Relaxed structures from a DFT study of interstitial B in Si (Fd-3m)

They can include metastable forms, forms that only their symmetry keeps from distorting, and reference structures, such as a clean host or a free molecule. Many lattices were held, and may come from another functional. Learned potentials proposed many of the starting structures, and made any amorphous part.

A supercell with the defect (1 B and 216 Si atoms, charge +1), relaxed in r2SCAN:
217
Lattice="16.3327 0 0 0 0 16.3327 0 -16.3327 0" pbc="T T T"
Si 0.684 -15.651 0.687
Si 6.121 -15.655 0.677
Si 11.569 -15.657 0.683
Si 3.41 -12.929 0.686
Si 8.846 -12.931 0.681
Si 14.295 -12.93 0.683
Si 0.683 -10.206 0.683
Si 6.125 -10.208 0.681
Si 11.569 -10.208 0.681
Si 3.402 -7.486 0.683
Si 8.846 -7.488 0.682
Si 14.293 -7.483 0.676
Si 0.68 -4.765 0.683
Si 6.124 -4.764 0.684
Si 11.567 -4.772 0.687
Si 3.403 -2.042 0.683
Si 8.846 -2.044 0.682
Si 14.289 -2.046 0.687
Si 4.769 -14.292 2.043
Si 10.208 -14.292 2.041
Si 15.654 -14.291 2.044
Si 2.043 -11.568 2.042
Si 7.486 -11.569 2.041
Si 12.932 -11.569 2.041
Si 4.764 -8.846 2.042
Si 10.208 -8.847 2.041
Si 15.655 -8.841 2.047
Si 2.042 -6.124 2.045
Si 7.485 -6.125 2.042
Si 12.932 -6.131 2.043
Si 4.763 -3.402 2.046
Si 10.207 -3.404 2.042
Si 15.654 -3.404 2.045
Si 2.044 -0.682 2.045
Si 7.481 -0.682 2.046
Si 12.93 -0.682 2.044
Si 3.406 -15.654 3.403
Si 8.851 -15.655 3.406
Si 14.293 -15.655 3.403
Si 0.682 -12.93 3.404
Si 6.126 -12.93 3.402
Si 11.569 -12.931 3.402
Si 3.402 -10.205 3.403
Si 8.846 -10.208 3.402
Si 14.293 -10.212 3.406
Si 0.679 -7.475 3.414
Si 6.123 -7.485 3.404
Si 11.567 -7.488 3.402
Si 3.399 -4.761 3.408
Si 8.843 -4.764 3.404
Si 14.291 -4.768 3.402
Si 0.68 -2.041 3.407
Si 6.114 -2.04 3.414
Si 11.568 -2.044 3.404
Si 2.049 -14.288 4.758
Si 7.484 -14.292 4.759
Si 12.933 -14.293 4.761
Si 4.766 -11.565 4.761
Si 10.208 -11.568 4.761
Si 15.655 -11.577 4.772
Si 2.042 -8.842 4.765
Si 7.485 -8.846 4.763
Si 12.932 -8.846 4.759
Si 4.763 -6.123 4.765
Si 10.205 -6.126 4.762
Si 15.654 -6.106 4.782
Si 2.038 -3.399 4.772
Si 7.482 -3.402 4.765
Si 12.928 -3.411 4.758
Si 4.746 -0.681 4.781
Si 10.216 -0.683 4.772
Si 15.652 -0.68 4.766
Si 0.695 -15.655 6.118
Si 6.125 -15.654 6.122
Si 11.583 -15.649 6.134
Si 3.406 -12.928 6.121
Si 8.841 -12.929 6.118
Si 14.287 -12.945 6.135
Si 0.68 -10.206 6.124
Si 6.124 -10.205 6.126
Si 11.568 -10.203 6.119
Si 3.399 -7.48 6.128
Si 8.843 -7.486 6.125
Si 14.292 -7.487 6.121
Si 6.119 -4.761 6.128
Si 11.567 -4.768 6.122
Si 14.293 -2.057 6.116
Si 8.844 -2.042 6.125
Si 0.678 -4.734 6.155
Si 3.373 -2.039 6.154
Si 4.769 -14.288 7.479
Si 10.197 -14.296 7.473
Si 15.682 -14.297 7.488
Si 2.049 -11.562 7.479
Si 7.485 -11.568 7.485
Si 12.935 -11.56 7.474
Si 4.763 -8.842 7.486
Si 10.207 -8.846 7.485
Si 15.654 -8.843 7.484
Si 2.038 -6.116 7.489
Si 7.482 -6.124 7.486
Si 12.928 -6.131 7.478
Si 4.756 -3.399 7.489
Si 10.201 -3.409 7.479
Si 15.651 -3.36 7.528
Si 2 -0.68 7.528
Si 7.482 -0.682 7.484
Si 12.936 -0.712 7.485
Si 14.403 -15.766 8.833
Si 3.409 -15.655 8.833
Si 8.84 -15.651 8.843
Si 0.684 -12.916 8.843
Si 6.123 -12.93 8.846
Si 11.551 -12.917 8.806
Si 3.403 -10.205 8.847
Si 8.845 -10.206 8.845
Si 14.289 -10.202 8.843
Si 0.68 -7.482 8.848
Si 6.113 -7.474 8.849
Si 11.568 -7.485 8.845
Si 8.844 -4.765 8.847
Si 14.293 -4.772 8.832
Si 3.372 -4.734 8.85
Si 6.121 -2.041 8.848
Si 11.555 -2.045 8.843
Si 0.561 -1.926 8.966
Si 2.039 -14.297 10.178
Si 7.483 -14.291 10.206
Si 12.938 -14.302 10.174
Si 4.755 -11.576 10.205
Si 10.209 -11.57 10.208
Si 15.656 -11.555 10.204
Si 2.043 -8.843 10.206
Si 7.481 -8.841 10.205
Si 12.93 -8.844 10.206
Si 4.745 -6.105 10.206
Si 10.216 -6.116 10.205
Si 15.651 -6.122 10.208
Si 1.999 -3.36 10.208
Si 7.482 -3.404 10.206
Si 12.937 -3.4 10.176
Si 4.761 -0.679 10.208
Si 10.194 -0.684 10.203
B 15.686 -0.713 10.174
Si 14.519 -15.883 11.341
Si 0.693 -15.766 11.457
Si 14.409 -2.056 11.451
Si 6.125 -15.654 11.567
Si 11.546 -15.655 11.568
Si 3.392 -12.945 11.573
Si 8.845 -12.93 11.565
Si 14.293 -12.91 11.568
Si 0.684 -10.202 11.571
Si 6.122 -10.212 11.568
Si 11.569 -10.207 11.565
Si 3.406 -7.486 11.568
Si 8.851 -7.483 11.568
Si 14.293 -7.487 11.567
Si 0.695 -4.771 11.567
Si 6.125 -4.768 11.569
Si 11.583 -4.754 11.572
Si 3.41 -2.056 11.566
Si 8.84 -2.046 11.571
Si 4.766 -14.293 12.928
Si 10.2 -14.285 12.935
Si 15.686 -14.301 12.922
Si 2.053 -11.56 12.925
Si 7.487 -11.569 12.928
Si 12.925 -11.56 12.935
Si 4.769 -8.845 12.928
Si 10.208 -8.848 12.928
Si 15.654 -8.844 12.93
Si 2.05 -6.13 12.932
Si 7.485 -6.13 12.928
Si 12.932 -6.127 12.927
Si 4.769 -3.41 12.932
Si 10.197 -3.416 12.924
Si 15.683 -3.4 12.923
Si 2.041 -0.712 12.924
Si 7.483 -0.682 12.93
Si 12.937 -0.716 12.923
Si 8.844 -15.657 14.291
Si 14.292 -15.655 14.315
Si 3.393 -15.65 14.277
Si 0.722 -12.917 14.31
Si 6.125 -12.931 14.29
Si 11.567 -12.928 14.293
Si 3.409 -10.203 14.292
Si 8.846 -10.208 14.291
Si 14.296 -10.207 14.291
Si 0.682 -7.485 14.291
Si 6.125 -7.487 14.293
Si 11.569 -7.488 14.291
Si 3.406 -4.767 14.293
Si 8.84 -4.772 14.293
Si 14.288 -4.754 14.276
Si 11.555 -2.084 14.305
Si 0.684 -2.045 14.305
Si 6.123 -2.044 14.292
Si 15.655 -6.116 15.643
Si 4.755 -0.683 15.644
Si 10.211 -0.679 15.65
Si 2.055 -14.296 15.663
Si 7.486 -14.292 15.652
Si 12.925 -14.285 15.661
Si 4.766 -11.568 15.652
Si 10.206 -11.567 15.654
Si 15.653 -11.57 15.651
Si 2.043 -8.846 15.652
Si 7.486 -8.847 15.652
Si 12.932 -8.848 15.652
Si 4.765 -6.126 15.655
Si 10.208 -6.128 15.652
Si 2.048 -3.409 15.659
Si 7.485 -3.403 15.653
Si 12.936 -3.416 15.663
Si 15.657 -0.684 15.666
